Relaxed structures: Fm-3m Ag(110) on C2/m Sc2Si2O7(010)

5 cells of Ag(110) on 2 of Sc2Si2O7(010), with [1-11] along [101]; the film is strained by +3.5% and −2.5% in the plane and −0.7% along its normal. The learned potential PET-MAD placed the film on the substrate, for up to three pairs of terminations. DFT then relaxed up to 6 Å on each side of the interface, with the rest of the substrate held and the rest of the film rigid, and the same atoms of each slab alone.

The strained slab of Fm-3m Ag(110) alone (Ag40), relaxed in r2SCAN+rVV10:
40
Lattice="3.2479 6.3531 0 -6.1141 6.3531 0 0 0 23.04" pbc="T T F"
Ag -0.554 4.434 6.605
Ag 1.965 5.708 6.605
Ag -4.875 6.981 6.604
Ag -2.352 8.25 6.606
Ag 0.171 9.516 6.604
Ag -0.917 1.895 7.897
Ag 1.606 3.167 7.898
Ag -2.713 5.707 7.891
Ag -0.192 6.977 7.897
Ag -1.986 10.792 7.892
Ag -0.551 4.44 9.401
Ag 1.973 5.708 9.402
Ag -4.866 6.978 9.4
Ag -2.347 8.251 9.403
Ag 0.176 9.52 9.401
Ag -0.912 1.894 10.8
Ag 1.607 3.166 10.799
Ag -2.709 5.707 10.799
Ag -0.187 6.978 10.801
Ag -1.982 10.79 10.798
Ag -0.554 4.433 12.24
Ag 1.968 5.704 12.24
Ag -4.872 6.974 12.24
Ag -2.35 8.245 12.24
Ag 0.172 9.516 12.24
Ag -0.911 1.897 13.645
Ag 1.611 3.167 13.645
Ag -2.707 5.709 13.645
Ag -0.185 6.979 13.645
Ag -1.981 10.791 13.645
Ag -0.552 4.436 15.146
Ag 1.97 5.707 15.146
Ag -4.87 6.977 15.146
Ag -2.349 8.248 15.146
Ag 0.173 9.519 15.146
Ag -0.917 1.895 16.436
Ag 1.605 3.165 16.436
Ag -2.713 5.706 16.436
Ag -0.191 6.977 16.436
Ag -1.987 10.789 16.436
